Relaxed crystal structures

Ba3GeO (Pnma), relaxed in r2SCAN+rVV10:
{"group": "Pnma", "cell": {"a": 7.58, "b": 10.705, "c": 7.511}, "sites": [["Ba", "4c", 0.0148, 0.25, 0.073], ["Ba", "8d", 0.217, 0.0379, 0.7162], ["Ge", "4c", 0.4706, 0.25, 0.9902], ["O", "4a", 0, 0, 0]]}

Ba3SiO (R-3), relaxed in r2SCAN+rVV10:
{"group": "R-3", "cell": {"a": 7.394, "c": 20.937}, "sites": [["Ba", "18f", 0.325, 0.0637, 0.2438], ["Si", "6c", 0, 0, 0.3696], ["O", "6c", 0, 0, 0.1661]]}

Mg3SiO (P4/mbm), relaxed in r2SCAN+rVV10:
{"group": "P4/mbm", "cell": {"a": 5.901, "c": 4.192}, "sites": [["Mg", "2a", 0, 0, 0], ["Mg", "4h", 0.2259, 0.7259, 0.5], ["Si", "2d", 0, 0.5, 0], ["O", "2b", 0, 0, 0.5]]}

Mg3SiO (C2/c), relaxed in r2SCAN+rVV10:
{"group": "C2/c", "cell": {"a": 13.6, "b": 7.848, "c": 11.652, "beta": 112.71}, "sites": [["Mg", "8f", 0.1128, 0.4133, 0.0774], ["Mg", "8f", 0.2264, 0.4125, 0.4174], ["Mg", "8f", 0.1237, 0.7072, 0.2496], ["Mg", "8f", 0.0568, 0.9242, 0.4193], ["Mg", "4e", 0, 0.3345, 0.25], ["Si", "8f", 0.0845, 0.2469, 0.4998], ["Si", "4c", 0.25, 0.25, 0], ["O", "8f", 0.1258, 0.4564, 0.2475], ["O", "4e", 0, 0.8359, 0.25]]}

Ca3SiO (C2/c), relaxed in r2SCAN+rVV10:
{"group": "C2/c", "cell": {"a": 15.349, "b": 8.863, "c": 13.176, "beta": 112.63}, "sites": [["Ca", "8f", 0.1137, 0.4128, 0.0789], ["Ca", "8f", 0.2267, 0.4117, 0.4159], ["Ca", "8f", 0.1265, 0.7094, 0.2495], ["Ca", "8f", 0.0561, 0.9256, 0.4173], ["Ca", "4e", 0, 0.3305, 0.25], ["Si", "8f", 0.0831, 0.2509, 0.4996], ["Si", "4c", 0.25, 0.25, 0], ["O", "8f", 0.1248, 0.4579, 0.2483], ["O", "4e", 0, 0.8327, 0.25]]}

Ca3SiO (I41/a), relaxed in r2SCAN+rVV10:
{"group": "I4_1/a", "origin": 2, "cell": {"a": 15.699, "c": 15.997}, "sites": [["Ca", "16f", 0.0209, 0.0619, 0.3321], ["Ca", "16f", 0.0387, 0.9519, 0.1471], ["Ca", "16f", 0.2223, 0.1037, 0.2044], ["Ca", "16f", 0.215, 0.9192, 0.315], ["Ca", "16f", 0.9334, 0.1676, 0.5266], ["Ca", "16f", 0.8997, 0.2061, 0.2147], ["Si", "16f", 0.1252, -0.0142, 0.7735], ["Si", "8e", 0, 0.25, 0.3664], ["Si", "8d", 0, 0, 0.5], ["O", "8c", 0, 0, 0], ["O", "4a", 0, 0.25, 0.125], ["O", "4b", 0, 0.25, 0.625], ["O", "16f", 0.1241, 0.0081, 0.2467]]}

Be3SiO (C2/c), relaxed in r2SCAN+rVV10:
{"group": "C2/c", "cell": {"a": 11.491, "b": 6.62, "c": 9.812, "beta": 112.55}, "sites": [["Be", "8f", 0.105, 0.4207, 0.0755], ["Be", "8f", 0.2169, 0.4213, 0.4142], ["Be", "8f", 0.1194, 0.7047, 0.2476], ["Be", "8f", 0.0561, 0.9064, 0.4194], ["Be", "4e", 0, 0.342, 0.25], ["Si", "8f", 0.0895, 0.2337, 0.499], ["Si", "4c", 0.25, 0.25, 0], ["O", "8f", 0.1211, 0.4604, 0.2441], ["O", "4e", 0, 0.8285, 0.25]]}

Be2Si (Fm-3m), no spin, relaxed in r2SCAN+rVV10:
{"group": "Fm-3m", "cell": {"a": 5.278}, "sites": [["Si", "4a", 0, 0, 0], ["Be", "8c", 0.25, 0.25, 0.25]]}

Ca3SiO (P63/mmc), relaxed in r2SCAN+rVV10:
{"group": "P6_3/mmc", "cell": {"a": 4.81, "c": 12.858}, "sites": [["Ca", "2b", 0, 0, 0.25], ["Ca", "4f", "1/3", "2/3", 0.081], ["Si", "2a", 0, 0, 0], ["O", "2c", "1/3", "2/3", 0.25]]}
